Relaxed structures from a DFT study of interstitial H near the interface of monoclinic HfO2(001) on amorphous SiO2

They can include metastable forms and reference structures, such as a clean host or a free molecule. Learned potentials proposed many of the starting structures, and made any amorphous part.

A periodic cell (HHf50O178Si39, net moment 1 μB), relaxed in r2SCAN:
268
Lattice="11.4649 0 0 0.1224 11.5557 0 0 0 26.6217" pbc="T T T"
O 0.522 4.085 0.045
O 10.479 1.841 0.097
O 2.869 8.647 0.084
O 7.926 8.847 0.111
O 3.436 11.324 0.082
O 1.159 6.737 0.195
O 6.136 4.167 0.295
O 2.765 2.299 0.505
O 9.636 5.301 0.53
O 0.576 9.315 0.504
O 7.439 0.258 0.617
Hf 5.664 11.41 0.685
O 5.447 7.017 0.751
Hf 3.537 6.786 0.947
Hf 9.984 9.023 0.972
Hf 0.767 2.238 1.216
Hf 7.744 4.498 1.233
Hf 9.111 0.793 1.396
Hf 4.713 3.197 1.38
Hf 2.395 10.103 1.544
Hf 0.124 5.589 1.578
O 3.598 4.903 1.745
Hf 6.813 7.993 1.676
O 1.178 0.318 1.768
O 8.296 2.694 1.8
O 5.845 9.733 1.885
O 10.622 7.361 1.997
O 5.462 1.452 2.357
O 10.12 10.696 2.393
O 0.903 3.778 2.538
O 7.739 6.17 2.458
O 3.281 8.36 2.561
O 10.803 1.753 2.735
O 8.605 8.675 2.72
O 6.285 4.028 2.817
O 1.669 6.28 2.815
O 3.849 10.973 2.769
O 3.535 2.86 3.227
O 10.321 5.123 3.231
O 8.132 0.565 3.28
O 1.238 9.742 3.268
O 5.88 7.586 3.494
Hf 0.203 0.009 3.65
Hf 7.134 2.301 3.683
Hf 2.61 4.625 3.694
Hf 9.486 6.976 3.708
Hf 4.827 9.357 3.743
Hf 3.965 1.06 4.024
Hf 1.765 7.938 4.125
Hf 8.659 10.308 4.093
Hf 10.851 3.359 4.151
Hf 6.31 5.693 4.17
O 1.928 0.794 4.401
O 8.845 3.045 4.5
O 4.313 5.397 4.47
O 6.646 10.037 4.451
O 11.219 7.562 4.559
O 5.858 1.32 5.03
O 10.54 10.556 5.041
O 1.302 3.641 5.096
O 8.214 5.933 5.114
O 3.641 8.253 5.155
O 11.141 1.474 5.333
O 4.364 10.73 5.343
O 6.592 3.786 5.383
O 2.055 6.083 5.412
O 8.941 8.391 5.371
O 3.587 2.048 5.902
O 1.355 8.976 5.918
O 8.272 11.303 5.925
O 10.49 4.384 5.96
O 5.949 6.592 6.053
Hf 1.583 1.74 6.282
Hf 8.471 4.059 6.346
Hf 10.843 8.622 6.34
Hf 6.271 10.963 6.293
Hf 3.919 6.359 6.376
Hf 9.897 0.42 6.706
Hf 5.31 2.751 6.713
Hf 3.1 9.655 6.74
Hf 0.767 5.066 6.785
Hf 7.694 7.348 6.787
O 2.129 11.448 7.035
O 8.961 2.239 7.126
O 4.357 4.534 7.135
O 6.706 9.124 7.095
O 11.308 6.859 7.231
O 10.874 10.278 7.64
O 6.204 1.05 7.653
O 1.646 3.354 7.708
O 8.57 5.654 7.77
O 3.998 7.957 7.764
O 0.092 1.293 7.946
O 4.773 10.522 7.928
O 7.009 3.629 7.994
O 2.438 5.92 8.04
O 9.344 8.195 8.031
O 8.82 0.084 8.518
O 4.272 2.433 8.54
O 2 9.3 8.505
O 11.148 4.71 8.623
O 6.661 7.036 8.685
Hf 7.905 1.875 8.902
Hf 5.66 8.809 8.94
Hf 1.081 11.115 8.874
Hf 3.315 4.21 8.975
Hf 10.224 6.517 9.069
Hf 4.697 0.598 9.282
Hf 0.154 2.895 9.371
Hf 7.094 5.207 9.437
Hf 9.375 9.834 9.353
Hf 2.488 7.557 9.453
O 2.7 0.252 9.664
O 7.386 9.537 9.721
O 9.63 2.441 9.866
O 5.088 4.892 9.86
O 0.523 7.104 9.918
O 6.585 0.838 10.249
O 11.255 10.127 10.201
O 2.018 3.174 10.301
O 8.959 5.383 10.406
O 4.424 7.733 10.392
O 0.453 0.991 10.542
O 7.325 3.293 10.536
O 5.129 10.231 10.51
O 2.822 5.601 10.638
O 9.682 7.92 10.727
O 4.311 1.615 11.072
O 2.105 8.843 11.107
O 8.962 10.955 11.134
O 11.247 3.867 11.261
Hf 2.306 1.206 11.527
O 6.708 6.113 11.524
Hf 9.209 3.626 11.594
Hf 4.702 5.918 11.633
Hf 7.054 10.457 11.6
Hf 0.109 8.252 11.709
Hf 6.125 2.192 11.793
Hf 10.746 11.534 11.83
Hf 3.849 9.464 11.9
Hf 1.549 4.589 12.035
Hf 8.409 7.026 12.374
O 7.521 8.755 12.368
O 3.022 11.143 12.354
O 5 3.848 12.491
O 1.458 6.878 12.569
O 10.996 9.834 12.71
O 9.634 1.654 12.795
O 2.53 2.885 12.845
O 7.204 0.664 12.876
O 4.001 7.714 13.008
O 0.694 0.662 13.14
O 7.601 3.07 13.05
O 9.35 4.932 13.099
O 5.455 10.498 13.084
O 10.481 7.069 13.169
O 3.281 5.393 13.277
Si 3.988 3.09 13.544
O 4.767 1.584 13.61
Si 8.244 1.702 13.646
Si 2.708 6.885 13.594
O 0.475 4.781 13.663
Si 10.586 5.584 13.943
Si 5.024 0.034 14.241
O 1.591 9.826 14.263
O 8.078 6.935 14.358
Si 0.831 11.297 14.461
O 10.784 11.047 15.046
O 3.869 3.509 15.055
O 2.281 7.404 15.072
O 3.925 11.007 15.085
O 8.197 1.671 15.27
O 6.134 0.235 15.386
O 10.406 5.4 15.545
Si 1.584 8.798 15.533
O 8.931 9.149 15.533
O 1.528 0.42 15.707
Si 8.222 7.687 15.759
O 11.493 8.649 15.928
Si 10.33 9.796 15.988
Si 6.882 1.379 16.229
Si 2.896 11.115 16.31
O 5.988 2.733 16.421
O 6.759 7.856 16.404
Si 4.596 3.58 16.483
O 2.41 9.598 16.691
O 4.775 5.158 16.765
O 9.044 6.944 16.976
Si 10.259 5.886 17.078
O 3.524 2.971 17.516
O 10.224 10.348 17.488
O 3.42 0.317 17.57
O 0.166 6.594 17.569
O 7.198 0.777 17.695
O 4.566 7.711 17.65
Si 6.077 8.319 17.776
Si 4.204 6.147 17.921
O 6.308 9.907 17.86
O 2.626 5.982 18.118
O 10.01 4.726 18.229
Si 3.077 1.689 18.373
O 1.5 1.699 18.692
Si 7.025 11.081 18.713
Si 1.215 6.384 18.773
Si 10.061 10.593 19.062
O 4.986 5.66 19.25
O 6.653 7.702 19.177
H 8.095 2.689 19.427
O 8.462 10.684 19.369
O 10.731 0.385 19.454
O 1.369 7.738 19.624
O 3.977 1.738 19.697
Si 10.71 4.405 19.691
O 0.655 5.206 19.728
Si 0.38 1.48 19.848
O 10.759 9.384 19.892
O 5.941 11.383 19.871
O 11.022 2.854 19.975
Si 6.145 6.441 20.052
O 7.391 5.469 20.33
O 1.819 10.157 20.45
Si 0.741 8.935 20.482
Si 4.822 0.794 20.691
O 9.803 4.877 20.95
O 1.179 1.027 21.208
O 5.849 1.721 21.512
O 5.463 6.832 21.481
O 3.678 0.01 21.569
Si 8.332 5.026 21.568
Si 2.193 11.262 21.591
O 5.218 4.2 21.974
O 0.553 8.495 22.036
O 7.749 3.609 22.165
Si 6.246 3.011 22.374
Si 5.026 5.704 22.559
O 8.292 6.201 22.71
O 1.705 10.625 23.024
O 3.532 5.833 23.097
Si 0.739 9.341 23.402
O 6.05 2.486 23.904
O 5.988 5.824 23.855
O 10.763 9.81 23.944
Si 7.376 6.604 24.004
O 10.112 0.7 24.322
O 7.091 8.166 24.264
O 11.227 2.983 24.407
O 1.689 4.692 24.352
O 8.264 10.409 24.493
O 3.519 1.433 24.58
Si 3.202 5.182 24.554
O 1.328 8.408 24.585
O 10.685 5.497 24.752
Si 9.793 10.763 24.796
Si 4.794 2.435 24.898
O 4.12 3.893 24.929
Si 0.316 4.36 25.058
Si 11.078 1.61 25.198
O 8.121 6.024 25.33
Si 7.256 9.417 25.297
O 1.112 1.063 25.66
O 3.438 6.23 25.702
O 5.924 10.204 25.716
Si 9.671 6.215 25.779
Si 2.745 1.093 25.969
O 10.123 7.727 25.998
Si 1.37 8.22 26.184
O 5.203 1.833 26.368
O 9.962 10.768 26.415

A periodic cell (HHf50O178Si39, charge +1), relaxed in HSE06:
268
Lattice="11.4649 0 0 0.1224 11.5557 0 0 0 26.6217" pbc="T T T"
O 0.529 4.081 0.05
O 10.498 1.829 0.106
O 2.877 8.646 0.091
O 7.939 8.832 0.101
O 3.458 11.325 0.09
O 1.178 6.734 0.206
O 6.158 4.159 0.306
O 2.777 2.3 0.503
O 9.64 5.295 0.532
O 0.588 9.309 0.511
O 7.455 0.262 0.612
Hf 5.687 11.411 0.69
O 5.452 7.024 0.753
Hf 3.546 6.791 0.961
Hf 10 9.018 0.978
Hf 0.783 2.233 1.226
Hf 7.756 4.487 1.256
Hf 9.119 0.792 1.408
Hf 4.729 3.199 1.395
Hf 0.133 5.588 1.591
Hf 2.408 10.102 1.554
Hf 6.82 7.992 1.681
O 1.199 0.319 1.779
O 8.311 2.686 1.817
O 3.618 4.906 1.755
O 5.86 9.736 1.887
O 10.631 7.354 2.004
O 5.47 1.449 2.354
O 10.127 10.692 2.394
O 0.91 3.777 2.543
O 7.743 6.168 2.465
O 3.288 8.358 2.564
O 10.822 1.746 2.739
O 8.618 8.668 2.717
O 6.302 4.018 2.826
O 1.683 6.273 2.819
O 3.86 10.964 2.78
O 3.545 2.855 3.223
O 10.33 5.119 3.231
O 8.141 0.557 3.28
O 1.25 9.739 3.268
O 5.885 7.581 3.488
Hf 0.216 0.002 3.654
Hf 7.148 2.291 3.691
Hf 2.622 4.619 3.698
Hf 9.496 6.97 3.712
Hf 4.839 9.351 3.748
Hf 3.97 1.055 4.031
Hf 1.77 7.934 4.132
Hf 8.666 10.301 4.1
Hf 10.86 3.354 4.159
Hf 6.317 5.69 4.179
O 1.938 0.789 4.412
O 8.857 3.039 4.509
O 4.323 5.389 4.481
O 6.657 10.028 4.461
O 11.229 7.56 4.566
O 5.862 1.319 5.032
O 10.546 10.557 5.044
O 1.308 3.64 5.101
O 8.219 5.934 5.118
O 3.644 8.254 5.157
O 11.157 1.469 5.336
O 4.381 10.724 5.347
O 6.607 3.781 5.386
O 2.069 6.079 5.413
O 8.957 8.387 5.372
O 3.597 2.05 5.899
O 1.365 8.976 5.916
O 8.282 11.304 5.921
O 10.5 4.385 5.957
O 5.958 6.598 6.048
Hf 1.597 1.741 6.284
Hf 8.484 4.059 6.346
Hf 10.857 8.623 6.341
Hf 6.285 10.964 6.294
Hf 3.931 6.36 6.375
Hf 9.906 0.422 6.709
Hf 5.319 2.755 6.717
Hf 3.109 9.658 6.743
Hf 0.775 5.068 6.787
Hf 7.702 7.351 6.79
O 2.143 11.45 7.045
O 8.973 2.238 7.133
O 4.368 4.536 7.143
O 6.721 9.128 7.106
O 11.319 6.859 7.236
O 10.879 10.281 7.643
O 6.209 1.053 7.657
O 1.652 3.357 7.714
O 8.572 5.657 7.771
O 4.001 7.961 7.766
O 0.106 1.29 7.949
O 4.788 10.521 7.931
O 7.023 3.626 7.992
O 2.451 5.918 8.038
O 9.358 8.193 8.034
O 8.825 0.081 8.515
O 4.28 2.431 8.539
O 2.007 9.301 8.503
O 11.156 4.708 8.617
O 6.664 7.035 8.676
Hf 7.913 1.872 8.897
Hf 5.669 8.807 8.936
Hf 1.091 11.112 8.871
Hf 3.323 4.207 8.969
Hf 10.235 6.512 9.064
Hf 4.705 0.596 9.284
Hf 0.161 2.894 9.37
Hf 7.101 5.207 9.429
Hf 2.489 7.555 9.447
Hf 9.377 9.834 9.352
O 2.71 0.249 9.674
O 7.394 9.529 9.735
O 9.64 2.438 9.87
O 5.095 4.894 9.861
O 0.528 7.105 9.924
O 11.255 10.131 10.201
O 6.589 0.843 10.252
O 2.022 3.179 10.309
O 8.96 5.383 10.4
O 4.423 7.737 10.39
O 0.469 0.991 10.546
O 7.339 3.292 10.528
O 5.142 10.228 10.513
O 2.83 5.601 10.634
O 9.694 7.91 10.737
O 4.321 1.619 11.075
O 2.109 8.839 11.103
O 8.97 10.95 11.136
O 11.254 3.876 11.252
Hf 2.323 1.208 11.524
O 6.715 6.125 11.513
Hf 9.22 3.628 11.578
Hf 4.712 5.931 11.613
Hf 7.066 10.45 11.601
Hf 0.116 8.256 11.706
Hf 6.135 2.201 11.786
Hf 10.756 11.533 11.822
Hf 3.847 9.471 11.892
Hf 1.555 4.591 12.023
Hf 8.417 7.028 12.368
O 7.535 8.756 12.388
O 3.026 11.145 12.362
O 5.014 3.858 12.487
O 1.459 6.881 12.577
O 11.026 9.844 12.714
O 9.638 1.647 12.792
O 7.201 0.671 12.879
O 2.54 2.891 12.852
O 7.616 3.071 13.039
O 4.001 7.723 13.006
O 9.352 4.941 13.084
O 5.459 10.504 13.085
O 0.686 0.65 13.155
O 10.483 7.073 13.185
O 3.291 5.395 13.267
Si 3.999 3.11 13.529
O 4.779 1.606 13.619
Si 8.251 1.703 13.632
Si 2.717 6.884 13.582
O 0.48 4.782 13.655
Si 10.59 5.578 13.927
Si 5.032 0.05 14.226
O 1.601 9.806 14.272
O 8.07 6.908 14.367
Si 0.814 11.264 14.455
O 3.907 3.548 15.047
O 2.311 7.388 15.077
O 3.929 11.049 15.08
O 10.779 11.001 15.066
O 8.202 1.675 15.261
O 6.136 0.235 15.386
O 10.408 5.367 15.534
Si 1.612 8.783 15.534
O 8.959 9.088 15.582
O 1.5 0.381 15.716
Si 8.238 7.634 15.765
O 11.536 8.631 15.974
Si 10.353 9.756 16.015
Si 6.904 1.365 16.217
Si 2.891 11.107 16.29
O 6.003 2.717 16.446
O 6.77 7.819 16.428
Si 4.611 3.539 16.47
O 2.468 9.574 16.677
O 4.813 5.117 16.839
O 9.03 6.868 16.992
Si 10.258 5.824 17.065
O 3.529 2.967 17.513
O 10.23 10.308 17.513
O 3.393 0.311 17.565
O 0.173 6.525 17.562
O 7.223 0.77 17.688
O 4.592 7.677 17.717
Si 6.102 8.328 17.771
Si 4.158 6.149 17.861
O 6.318 9.9 17.881
O 10.019 4.673 18.23
O 2.634 5.944 18.2
Si 3.057 1.677 18.359
O 1.489 1.718 18.696
Si 7.044 11.093 18.713
Si 1.177 6.359 18.796
Si 10.066 10.575 19.076
O 6.647 7.698 19.187
O 4.991 5.647 19.315
O 8.465 10.676 19.379
O 10.736 0.367 19.452
O 1.337 7.714 19.627
O 3.971 1.751 19.676
Si 10.709 4.364 19.693
O 0.651 5.17 19.745
H 4.726 4.824 19.763
Si 0.38 1.458 19.853
O 10.752 9.374 19.926
O 5.95 11.403 19.857
O 11.012 2.823 20.002
Si 6.232 6.521 20.156
O 7.395 5.472 20.353
O 1.826 10.122 20.448
Si 0.733 8.918 20.503
Si 4.813 0.797 20.669
O 9.797 4.859 20.939
O 1.191 0.996 21.195
O 5.822 1.762 21.468
O 5.44 6.868 21.506
O 3.805 11.553 21.535
Si 8.355 5.014 21.597
Si 2.2 11.232 21.585
O 5.234 4.256 21.89
O 0.567 8.47 22.049
O 7.735 3.608 22.152
Si 6.228 3.026 22.355
Si 5.03 5.719 22.6
O 8.298 6.211 22.698
O 1.727 10.598 23.014
O 3.537 5.832 23.105
Si 0.752 9.326 23.413
O 6.027 5.808 23.847
O 6.011 2.513 23.868
O 10.779 9.812 23.931
Si 7.403 6.615 24.016
O 10.129 0.692 24.33
O 1.685 4.695 24.347
O 7.09 8.166 24.256
O 11.243 2.969 24.416
O 8.284 10.39 24.48
O 3.517 1.434 24.584
Si 3.189 5.184 24.573
O 1.338 8.405 24.596
O 10.689 5.479 24.754
Si 9.807 10.755 24.795
Si 4.781 2.439 24.901
O 4.119 3.9 24.906
Si 0.32 4.347 25.067
Si 11.094 1.598 25.211
O 8.149 6.026 25.317
Si 7.271 9.418 25.301
O 1.127 1.056 25.669
O 3.445 6.233 25.705
O 5.945 10.207 25.712
Si 9.692 6.208 25.79
Si 2.759 1.089 25.982
O 10.147 7.714 26.006
Si 1.38 8.216 26.198
O 5.209 1.842 26.357
O 9.971 10.751 26.409

A periodic cell (HHf50O178Si39, net moment 1 μB), relaxed in HSE06:
268
Lattice="11.4649 0 0 0.1224 11.5557 0 0 0 26.6217" pbc="T T T"
O 10.491 1.835 0.106
O 0.521 4.085 0.053
O 2.872 8.649 0.089
O 7.934 8.843 0.105
O 3.447 11.329 0.093
O 1.173 6.741 0.211
O 6.149 4.157 0.31
O 2.775 2.303 0.514
O 9.63 5.301 0.526
O 0.583 9.313 0.51
O 7.449 0.265 0.619
Hf 5.682 11.412 0.678
O 5.448 7.025 0.756
Hf 3.54 6.789 0.948
Hf 9.992 9.021 0.972
Hf 0.777 2.238 1.222
Hf 7.75 4.494 1.249
Hf 9.116 0.796 1.407
Hf 4.719 3.2 1.391
Hf 0.122 5.592 1.584
Hf 2.399 10.104 1.551
Hf 6.814 7.999 1.675
O 1.188 0.321 1.779
O 8.305 2.692 1.815
O 3.61 4.91 1.76
O 5.847 9.738 1.887
O 10.623 7.359 2.005
O 5.463 1.455 2.362
O 10.12 10.697 2.397
O 0.901 3.782 2.542
O 7.737 6.173 2.463
O 3.277 8.362 2.566
O 10.815 1.751 2.738
O 8.61 8.674 2.718
O 6.297 4.025 2.827
O 1.668 6.275 2.822
O 3.849 10.968 2.783
O 3.537 2.859 3.227
O 10.32 5.122 3.228
O 8.137 0.564 3.283
O 1.241 9.743 3.269
O 5.881 7.587 3.489
Hf 0.208 0.006 3.653
Hf 7.139 2.297 3.688
Hf 2.614 4.624 3.695
Hf 9.487 6.974 3.709
Hf 4.829 9.354 3.745
Hf 3.964 1.059 4.029
Hf 1.762 7.937 4.13
Hf 8.659 10.306 4.098
Hf 10.852 3.359 4.156
Hf 6.309 5.696 4.175
O 1.93 0.795 4.41
O 8.849 3.044 4.508
O 4.315 5.395 4.48
O 6.648 10.035 4.457
O 11.22 7.564 4.565
O 5.855 1.323 5.034
O 10.538 10.561 5.044
O 1.3 3.644 5.1
O 8.21 5.938 5.116
O 3.636 8.257 5.157
O 11.148 1.473 5.335
O 4.373 10.727 5.347
O 6.6 3.785 5.385
O 2.062 6.082 5.413
O 8.948 8.39 5.37
O 3.59 2.051 5.9
O 1.357 8.976 5.917
O 8.274 11.305 5.922
O 10.492 4.388 5.956
O 5.951 6.599 6.048
Hf 1.588 1.744 6.282
Hf 8.476 4.061 6.345
Hf 10.848 8.625 6.34
Hf 6.277 10.966 6.293
Hf 3.923 6.362 6.374
Hf 9.898 0.424 6.71
Hf 5.312 2.757 6.716
Hf 3.101 9.66 6.743
Hf 0.767 5.07 6.787
Hf 7.694 7.353 6.79
O 2.131 11.45 7.039
O 8.964 2.241 7.131
O 4.361 4.539 7.141
O 6.71 9.129 7.101
O 11.31 6.861 7.235
O 10.871 10.283 7.642
O 6.201 1.054 7.656
O 1.644 3.359 7.711
O 8.565 5.659 7.768
O 3.994 7.963 7.764
O 0.098 1.293 7.946
O 4.78 10.522 7.928
O 7.016 3.628 7.991
O 2.444 5.919 8.037
O 9.349 8.195 8.031
O 8.82 0.085 8.515
O 4.274 2.436 8.535
O 2.003 9.305 8.505
O 11.149 4.711 8.616
O 6.66 7.038 8.677
Hf 7.905 1.875 8.899
Hf 5.662 8.81 8.937
Hf 1.082 11.116 8.872
Hf 3.317 4.211 8.971
Hf 10.226 6.515 9.066
Hf 4.696 0.6 9.282
Hf 0.152 2.897 9.372
Hf 7.094 5.209 9.435
Hf 9.372 9.835 9.356
Hf 2.484 7.557 9.451
O 2.7 0.261 9.662
O 7.386 9.539 9.726
O 9.631 2.441 9.867
O 5.089 4.896 9.86
O 0.522 7.104 9.921
O 11.25 10.137 10.198
O 6.58 0.846 10.25
O 2.014 3.183 10.303
O 8.956 5.379 10.394
O 4.42 7.74 10.387
O 0.459 0.994 10.545
O 7.331 3.294 10.529
O 5.133 10.231 10.508
O 2.828 5.603 10.634
O 9.688 7.914 10.729
O 4.311 1.624 11.063
O 2.104 8.833 11.105
O 8.964 10.952 11.134
O 11.246 3.872 11.251
Hf 2.314 1.212 11.523
O 6.709 6.121 11.516
Hf 9.211 3.628 11.584
Hf 4.704 5.925 11.625
Hf 7.056 10.459 11.599
Hf 0.109 8.248 11.709
Hf 6.122 2.201 11.79
Hf 10.75 11.532 11.829
Hf 3.847 9.466 11.894
Hf 1.547 4.594 12.029
O 3.014 11.14 12.337
Hf 8.405 7.033 12.387
O 7.518 8.76 12.373
O 5.003 3.859 12.488
O 1.456 6.87 12.57
O 11.009 9.835 12.705
O 9.628 1.649 12.792
O 2.535 2.892 12.843
O 7.196 0.672 12.872
O 7.607 3.07 13.037
O 3.998 7.707 12.994
O 0.684 0.652 13.15
O 9.341 4.944 13.085
O 5.447 10.508 13.08
O 10.479 7.068 13.174
O 3.28 5.389 13.269
Si 3.989 3.109 13.539
O 4.772 1.602 13.594
Si 8.24 1.704 13.639
O 0.463 4.776 13.65
Si 2.709 6.88 13.586
Si 10.578 5.579 13.936
Si 5.022 0.054 14.227
O 1.594 9.821 14.266
O 8.073 6.932 14.367
Si 0.817 11.28 14.464
O 3.887 3.515 15.053
O 2.295 7.405 15.061
O 10.776 11.017 15.056
O 3.911 11.06 15.069
O 8.188 1.678 15.262
O 6.128 0.247 15.374
O 10.402 5.374 15.536
Si 1.607 8.798 15.534
O 8.96 9.107 15.57
O 1.501 0.402 15.717
Si 8.227 7.658 15.778
O 11.529 8.648 15.961
Si 10.349 9.774 16.014
Si 6.88 1.381 16.224
Si 2.89 11.124 16.3
O 5.989 2.733 16.432
O 6.77 7.85 16.426
Si 4.598 3.578 16.487
O 2.452 9.595 16.675
O 4.768 5.152 16.781
O 9.034 6.884 16.982
Si 10.258 5.84 17.073
O 3.523 2.963 17.511
O 10.239 10.331 17.509
O 3.401 0.32 17.566
O 0.16 6.552 17.563
O 7.198 0.764 17.681
O 4.572 7.702 17.657
Si 6.079 8.312 17.79
Si 4.199 6.144 17.932
O 6.308 9.898 17.879
O 2.622 5.99 18.133
O 10.022 4.679 18.222
Si 3.07 1.689 18.373
O 1.498 1.708 18.701
Si 7.028 11.081 18.712
Si 1.201 6.369 18.775
Si 10.062 10.595 19.075
O 6.648 7.696 19.19
H 8.026 2.765 19.322
O 4.977 5.659 19.26
O 8.465 10.694 19.368
O 10.733 0.387 19.454
O 1.326 7.726 19.622
O 3.973 1.73 19.692
Si 10.71 4.385 19.693
O 0.649 5.192 19.731
Si 0.385 1.472 19.857
O 10.749 9.396 19.925
O 5.952 11.398 19.87
O 11.029 2.843 20.004
Si 6.136 6.437 20.06
O 7.376 5.462 20.333
Si 0.728 8.923 20.495
O 1.822 10.128 20.455
Si 4.82 0.792 20.687
O 9.789 4.867 20.934
O 1.185 1.001 21.205
O 5.831 1.725 21.517
O 5.452 6.832 21.484
Si 8.324 5.019 21.561
Si 2.2 11.238 21.587
O 3.803 11.549 21.555
O 5.22 4.204 21.99
O 0.553 8.48 22.047
O 7.743 3.605 22.162
Si 6.242 3.01 22.378
Si 5.026 5.708 22.567
O 8.292 6.199 22.695
O 1.718 10.606 23.021
O 3.534 5.831 23.106
Si 0.747 9.332 23.406
O 6.051 2.479 23.905
O 5.994 5.846 23.853
O 10.776 9.813 23.945
Si 7.388 6.614 23.99
O 10.131 0.698 24.332
O 7.11 8.175 24.252
O 11.231 2.982 24.419
O 1.698 4.678 24.362
O 8.28 10.411 24.491
O 3.523 1.435 24.59
Si 3.207 5.176 24.559
O 1.33 8.409 24.595
O 10.7 5.496 24.76
Si 9.806 10.763 24.798
Si 4.798 2.435 24.901
O 4.13 3.892 24.929
Si 0.323 4.356 25.066
Si 11.09 1.61 25.21
O 8.138 6.034 25.307
Si 7.271 9.419 25.293
O 1.125 1.077 25.678
O 3.437 6.219 25.71
O 5.943 10.206 25.714
Si 9.678 6.213 25.777
Si 2.761 1.099 25.983
O 10.138 7.718 26.011
Si 1.374 8.22 26.193
O 5.2 1.834 26.371
O 9.968 10.761 26.415
